Relaxed crystal structures

Fe3Co4Ge (P4/mmm), relaxed in OFR2:
{"group": "P4/mmm", "cell": {"a": 3.994, "c": 5.658}, "sites": [["Fe", "1a", 0, 0, 0], ["Fe", "1b", 0, 0, 0.5], ["Fe", "1c", 0.5, 0.5, 0], ["Co", "4i", 0, 0.5, 0.2464], ["Ge", "1d", 0.5, 0.5, 0.5]]}

Co8GaGe7 (R3), relaxed in r2SCAN:
{"group": "R3", "cell": {"a": 6.476, "c": 16.085}, "sites": [["Co", "3a", 0, 0, 0], ["Co", "3a", 0, 0, 0.5012], ["Co", "9b", 0.9899, 0.7439, 0.2394], ["Co", "9b", 0.9835, 0.7481, 0.7437], ["Ga", "3a", 0, 0, 0.3514], ["Ge", "3a", 0, 0, 0.8534], ["Ge", "9b", 0.892, 0.2834, 0.4564], ["Ge", "9b", 0.897, 0.2884, 0.9593]]}

YThCo4B4 (P4/mmm), relaxed in r2SCAN:
{"group": "P4/mmm", "cell": {"a": 3.549, "c": 9.661}, "sites": [["Y", "1a", 0, 0, 0], ["Th", "1d", 0.5, 0.5, 0.5], ["Co", "4i", 0, 0.5, 0.2438], ["B", "2g", 0, 0, 0.3387], ["B", "2h", 0.5, 0.5, 0.1524]]}
